Relaxed structures: BaMgLa2O5

In BaMgLa2O5, a fraction x of the La atoms was replaced by Bi. Every composition used one cell of 9 atoms with 2 of these sites, and the atoms and the lattice relaxed.

BaMgLa2O5 (Immm), relaxed in HSE06 (VASP):
{"group": "Immm", "cell": {"a": 3.879, "b": 6.036, "c": 11.879}, "sites": [["Ba", "2a", 0, 0, 0], ["La", "4j", 0, 0.5, 0.2039], ["Mg", "2c", 0, 0, 0.5], ["O", "2d", 0, 0.5, 0], ["O", "8l", 0, 0.2409, 0.3575]]}

BaMgLa2O5 (Immm), relaxed in optPBE-vdW (VASP):
{"group": "Immm", "cell": {"a": 3.913, "b": 6.09, "c": 11.977}, "sites": [["Ba", "2a", 0, 0, 0], ["La", "4j", 0, 0.5, 0.2043], ["Mg", "2c", 0, 0, 0.5], ["O", "2d", 0, 0.5, 0], ["O", "8l", 0, 0.2416, 0.3583]]}

BaMgLa2O5 (Immm), relaxed in WC (SIESTA):
{"group": "Immm", "cell": {"a": 3.878, "b": 5.989, "c": 11.881}, "sites": [["Ba", "2a", 0, 0, 0], ["La", "4j", 0, 0.5, 0.204], ["Mg", "2c", 0, 0, 0.5], ["O", "2d", 0, 0.5, 0], ["O", "8l", 0, 0.242, 0.3582]]}

BaMgLaBiO5 (Imm2), unstable to distortion according to a learned potential, relaxed in PBEsol (VASP):
{"group": "Imm2", "cell": {"a": 3.849, "b": 5.932, "c": 11.788}, "sites": [["Ba", "2a", 0, 0, 0.9983], ["Bi", "2b", 0, 0.5, 0.205], ["La", "2b", 0, 0.5, 0.7957], ["Mg", "2a", 0, 0, 0.505], ["O", "2b", 0, 0.5, 0.0001], ["O", "4d", 0, 0.243, 0.3586], ["O", "4d", 0, 0.2435, 0.6393]]}

BaMgLaBiO5 (Imm2), unstable to distortion according to a learned potential, relaxed in r2SCAN (VASP):
{"group": "Imm2", "cell": {"a": 3.863, "b": 5.984, "c": 11.834}, "sites": [["Ba", "2a", 0, 0, 0.9973], ["Bi", "2b", 0, 0.5, 0.2039], ["La", "2b", 0, 0.5, 0.7956], ["Mg", "2a", 0, 0, 0.5046], ["O", "2b", 0, 0.5, 0.0016], ["O", "4d", 0, 0.2413, 0.6394], ["O", "4d", 0, 0.2419, 0.3592]]}

BaMgLaBiO5 (Imm2), unstable to distortion according to a learned potential, relaxed in optPBE-vdW (VASP):
{"group": "Imm2", "cell": {"a": 3.896, "b": 6.029, "c": 11.948}, "sites": [["Ba", "2a", 0, 0, 0.9984], ["Bi", "2b", 0, 0.5, 0.2055], ["La", "2b", 0, 0.5, 0.7956], ["Mg", "2a", 0, 0, 0.5058], ["O", "2b", 0, 0.5, 0.9999], ["O", "4d", 0, 0.2431, 0.3585], ["O", "4d", 0, 0.2435, 0.6389]]}

BaMgLaBiO5 (Imm2), unstable to distortion according to a learned potential, relaxed in WC (SIESTA):
{"group": "Imm2", "cell": {"a": 3.861, "b": 5.933, "c": 11.871}, "sites": [["Ba", "2a", 0, 0, 0.998], ["Bi", "2b", 0, 0.5, 0.2042], ["La", "2b", 0, 0.5, 0.796], ["Mg", "2a", 0, 0, 0.5041], ["O", "2b", 0, 0.5, 0.0002], ["O", "4d", 0, 0.2424, 0.3597], ["O", "4d", 0, 0.245, 0.639]]}

BaMgBi2O5 (Immm), unstable to distortion according to a learned potential, relaxed in PBEsol (VASP) (doubtful: two programs disagree under PBEsol):
{"group": "Immm", "cell": {"a": 3.826, "b": 5.897, "c": 11.75}, "sites": [["Ba", "2a", 0, 0, 0], ["Bi", "4j", 0, 0.5, 0.2041], ["Mg", "2c", 0, 0, 0.5], ["O", "2d", 0, 0.5, 0], ["O", "8l", 0, 0.2444, 0.361]]}

BaMgBi2O5 (Immm), unstable to distortion according to a learned potential, relaxed in r2SCAN (VASP) (doubtful: two programs disagree under PBEsol):
{"group": "Immm", "cell": {"a": 3.835, "b": 5.945, "c": 11.775}, "sites": [["Ba", "2a", 0, 0, 0], ["Bi", "4j", 0, 0.5, 0.2034], ["Mg", "2c", 0, 0, 0.5], ["O", "2d", 0, 0.5, 0], ["O", "8l", 0, 0.2421, 0.3609]]}

BaMgBi2O5 (Immm), unstable to distortion according to a learned potential, relaxed in optPBE-vdW (VASP):
{"group": "Immm", "cell": {"a": 3.872, "b": 5.998, "c": 11.901}, "sites": [["Ba", "2a", 0, 0, 0], ["Bi", "4j", 0, 0.5, 0.2041], ["Mg", "2c", 0, 0, 0.5], ["O", "2d", 0, 0.5, 0], ["O", "8l", 0, 0.2438, 0.3612]]}

BaMgBi2O5 (Immm), unstable to distortion according to a learned potential, relaxed in WC (SIESTA):
{"group": "Immm", "cell": {"a": 3.84, "b": 5.901, "c": 11.854}, "sites": [["Ba", "2a", 0, 0, 0], ["Bi", "4j", 0, 0.5, 0.2033], ["Mg", "2c", 0, 0, 0.5], ["O", "2d", 0, 0.5, 0], ["O", "8l", 0, 0.2453, 0.3621]]}
